Relaxed point defects in BaSrO2 (R-3m)

Each is one defect in a periodic cell, named by the atoms that it adds and removes. Nearby atoms may have rearranged, and its site needn't be the most stable one. Unless it was free, the lattice is the bulk crystal's, which may come from another functional.

One interstitial Cl atom (Ba12ClO24Sr12, charge -1), loosely relaxed in r2SCAN:
49
Lattice="-7.5508 2.1797 -6.2068 -1.8877 -7.629 -6.2068 -9.4385 1.0899 6.2068" pbc="T T T"
Sr -9.434 -3.191 -9.385
O -5.604 -5.416 -7.983
O -7.491 -2.151 -7.99
O -9.413 -5.435 -7.946
O -11.332 -2.093 -7.947
Ba -11.317 -4.345 -6.388
Ba -15.13 -4.358 -6.346
Ba -7.563 -4.363 -6.326
Ba -18.775 -4.302 -6.173
Ba -9.413 -1.186 -6.17
O -9.424 1.104 -5.576
O -5.774 -3.335 -4.686
O -13.227 -3.245 -4.723
O -7.598 -6.516 -4.582
O -9.455 -3.328 -4.586
O -16.931 -3.236 -4.56
O -11.61 -0.167 -4.474
O -7.232 -0.186 -4.451
O -3.785 -6.171 -4.448
Sr -13.208 -5.202 -3.352
Sr -4.018 -2.329 -3.351
Sr -9.409 1.104 -3.267
Sr -9.473 -5.474 -3.214
Sr -5.707 -5.447 -3.162
Sr -15.09 -2.18 -3.206
Sr -11.339 -2.161 -3.152
Sr -7.578 -2.218 -3.172
Sr -13.207 1.071 -3.164
Sr -5.589 1.061 -3.174
Cl -1.903 -1.099 -2.107
O -11.382 -4.391 -1.781
O -5.595 -1.141 -1.758
O -15.15 2.144 -1.777
O -7.607 -4.391 -1.726
O -13.216 -1.087 -1.713
O -9.438 -1.116 -1.731
O -11.347 2.191 -1.742
Ba -7.518 0 -0.178
Ba -13.206 -3.299 -0.102
Ba -9.452 -3.305 -0.144
Ba -5.653 -3.25 -0.087
Ba -15.129 0.016 -0.102
Ba -11.326 0.007 -0.043
Ba -3.863 0.056 0.024
O -11.276 -2.188 1.513
O -7.549 -2.205 1.494
O -13.202 1.133 1.514
O -9.376 1.121 1.474
Sr -9.225 -1.202 2.869

One interstitial Cl atom (Ba12ClO24Sr12, charge +1), loosely relaxed in r2SCAN:
49
Lattice="-7.5508 2.1797 -6.2068 -1.8877 -7.629 -6.2068 -9.4385 1.0899 6.2068" pbc="T T T"
Ba -9.447 -5.415 -12.313
Sr -9.405 -3.273 -9.301
O -11.333 -2.194 -7.854
O -5.482 -5.353 -7.762
O -7.55 -2.159 -7.824
O -9.326 -5.326 -7.743
Ba -9.491 -1.115 -6.254
Ba -15.113 -4.292 -6.232
Ba -11.362 -4.332 -6.153
Ba -7.492 -4.289 -6.107
Ba -3.737 -4.321 -6.133
O -11.499 -0.064 -4.618
O -7.671 -0.073 -4.613
O -7.575 -6.539 -4.539
O -3.878 -6.514 -4.499
O -13.21 -3.295 -4.518
O -16.891 -3.243 -4.486
O -9.438 -3.246 -4.539
O -5.661 -3.217 -4.504
Sr -13.005 -5.452 -3.062
Sr -9.422 -5.423 -3.094
Sr -5.684 -5.382 -3.08
Sr -11.375 -2.22 -3.086
Sr -3.758 -2.214 -3.066
Sr -15.067 -2.101 -3.071
Sr -7.572 -2.127 -3.05
Sr -10.127 1.038 -3.085
Sr -13.409 1.133 -3.084
Cl -7.555 1.127 -3.067
Sr -4.984 1.149 -3.057
O -7.594 -4.308 -1.684
O -9.544 -1.076 -1.68
O -5.558 -1.056 -1.658
O -11.295 -4.361 -1.61
O -13.221 -1.023 -1.639
O -1.876 -1.049 -1.625
O -15.151 2.199 -1.605
O -11.448 2.257 -1.581
Ba -5.723 -3.269 -0.016
Ba -9.423 -3.247 0.03
Ba -15.074 0.007 0.013
Ba -7.551 -0.003 -0.044
Ba -3.769 0.019 0.036
Ba -11.311 -0.021 0.082
O -13.094 1.058 1.625
O -11.288 -2.189 1.733
O -7.579 -2.119 1.67
O -9.383 1.105 1.654
Sr -9.459 -1.071 3.154

One interstitial Cl atom (Ba12ClO24Sr12, charge +3), loosely relaxed in r2SCAN:
49
Lattice="-7.5508 2.1797 -6.2068 -1.8877 -7.629 -6.2068 -9.4385 1.0899 6.2068" pbc="T T T"
Sr -9.465 -3.291 -9.268
O -5.671 -5.493 -7.868
O -9.46 -5.45 -7.863
O -7.572 -2.337 -7.77
O -11.341 -2.147 -7.841
Ba -11.345 -4.342 -6.262
Ba -7.574 -4.39 -6.154
Ba -3.823 -4.365 -6.249
Ba -15.112 -4.278 -6.16
Ba -9.466 -1.113 -6.141
Ba -5.638 -1.134 -5.958
O -7.619 -6.54 -4.584
O -3.771 -6.478 -4.582
O -17.032 -3.221 -4.556
O -7.549 0.015 -4.565
O -13.199 -3.317 -4.547
O -9.464 -3.297 -4.517
O -5.656 -3.235 -4.491
O -11.338 0.018 -4.519
Sr -13.222 1.19 -3.271
Sr -11.363 -2.246 -3.165
Sr -9.402 1.147 -3.186
Sr -13.247 -5.505 -3.088
Sr -5.653 -5.369 -3.118
Sr -15.117 -2.286 -3.12
Sr -7.591 -2.168 -3.068
Sr -5.695 1.106 -3.062
Sr -9.415 -5.41 -3.044
Sr -3.762 -2.142 -3.03
O -13.405 -1.159 -1.78
O -11.302 2.346 -1.815
O -9.545 -1.028 -1.717
O -11.325 -4.342 -1.645
O -7.618 -4.284 -1.619
O -5.709 -1.065 -1.624
O -14.902 2.215 -1.57
O -1.845 -1.121 -1.538
Ba -11.654 0.181 -0.665
Ba -11.319 -6.479 0.031
Ba -5.699 -3.258 0.015
Ba -9.475 -3.162 0.035
Ba -7.667 -0.013 -0.031
Ba -3.797 0.011 -0.01
O -11.467 -2.174 1.668
O -7.557 -2.178 1.731
Cl -10.473 -0.502 1.715
O -13.246 1.132 1.671
O -9.456 1.16 1.71
Sr -8.976 -1.35 3.63

One interstitial Cl atom (Ba12ClO24Sr12, atomic moments summing to 0.9 μB), relaxed in r2SCAN:
49
Lattice="-7.5508 2.1797 -6.2068 -1.8877 -7.629 -6.2068 -9.4385 1.0899 6.2068" pbc="T T T"
Sr -9.422 -3.188 -9.395
O -5.598 -5.395 -8.01
O -11.325 -2.126 -7.975
O -7.47 -2.149 -8.009
O -9.4 -5.429 -7.949
Ba -11.327 -4.367 -6.356
Ba -7.556 -4.361 -6.316
Ba -15.148 -4.346 -6.347
Ba -9.391 -1.312 -6.245
Ba -7.595 2.155 -6.031
O -9.782 0.896 -5.417
O -5.741 -3.315 -4.681
O -13.19 -3.221 -4.707
O -7.603 -6.526 -4.58
O -16.967 -3.257 -4.622
O -9.453 -3.323 -4.58
O -3.724 -6.236 -4.547
O -11.498 -0.104 -4.501
O -7.267 -0.109 -4.546
Sr -13.194 -5.215 -3.342
Sr -3.977 -2.296 -3.345
Sr -9.484 -5.477 -3.18
Sr -5.676 -5.451 -3.19
Sr -15.07 -2.162 -3.23
Sr -11.315 -2.183 -3.15
Sr -7.559 -2.193 -3.189
Sr -13.209 1.101 -3.153
Sr -5.584 1.064 -3.193
Sr -9.426 1.097 -3.137
Cl -1.878 -1.085 -2.007
O -11.357 -4.378 -1.757
O -13.188 -1.073 -1.776
O -5.618 -1.116 -1.769
O -15.129 2.16 -1.759
O -7.549 -4.359 -1.734
O -9.427 -1.101 -1.749
O -11.33 2.195 -1.748
Ba -13.197 -3.27 -0.127
Ba -9.45 -3.316 -0.141
Ba -5.646 -3.259 -0.133
Ba -15.095 0.017 -0.126
Ba -7.56 0.001 -0.147
Ba -11.33 -0.004 -0.042
Ba -3.948 0.154 -0.044
O -11.274 -2.165 1.536
O -7.497 -2.186 1.498
O -13.174 1.127 1.535
O -9.392 1.117 1.492
Sr -9.224 -1.19 2.863

One interstitial Cl atom (Ba12ClO24Sr12, charge +2, atomic moments summing to 0.9 μB), relaxed in r2SCAN:
49
Lattice="-7.5508 2.1797 -6.2068 -1.8877 -7.629 -6.2068 -9.4385 1.0899 6.2068" pbc="T T T"
Ba -9.438 -5.417 -12.344
Sr -9.406 -3.262 -9.297
O -11.333 -2.189 -7.865
O -5.483 -5.356 -7.758
O -9.336 -5.332 -7.751
O -7.553 -2.172 -7.834
Ba -15.115 -4.3 -6.239
Ba -11.358 -4.33 -6.167
Ba -9.491 -1.11 -6.246
Ba -7.49 -4.3 -6.111
O -11.503 -0.055 -4.608
O -7.655 -0.066 -4.602
O -3.88 -6.557 -4.492
O -7.572 -6.54 -4.53
O -13.212 -3.283 -4.525
O -16.904 -3.246 -4.486
O -9.436 -3.24 -4.529
O -5.659 -3.216 -4.492
Sr -13.017 -5.451 -3.066
Sr -9.421 -5.424 -3.087
Sr -5.693 -5.38 -3.073
Sr -11.374 -2.222 -3.084
Sr -3.741 -2.214 -3.082
Sr -15.055 -2.101 -3.067
Sr -7.585 -2.138 -3.061
Sr -10.128 1.043 -3.076
Sr -13.411 1.131 -3.087
Cl -7.551 1.123 -3.069
Sr -4.976 1.164 -3.072
O -7.584 -4.302 -1.674
O -9.527 -1.069 -1.668
O -5.555 -1.028 -1.667
O -11.298 -4.362 -1.614
O -13.217 -1.033 -1.63
O -1.875 -1.045 -1.621
O -15.156 2.198 -1.605
O -11.459 2.254 -1.574
Ba -5.711 -3.267 0
Ba -9.438 -3.25 0.025
Ba -15.075 0.012 0.017
Ba -7.549 0.005 -0.014
Ba -3.778 0.023 0.031
Ba -13.174 -3.23 0.056
Ba -11.316 -0.021 0.09
O -13.086 1.057 1.623
O -11.293 -2.198 1.724
O -7.585 -2.133 1.669
O -9.383 1.11 1.656
Sr -9.462 -1.073 3.147
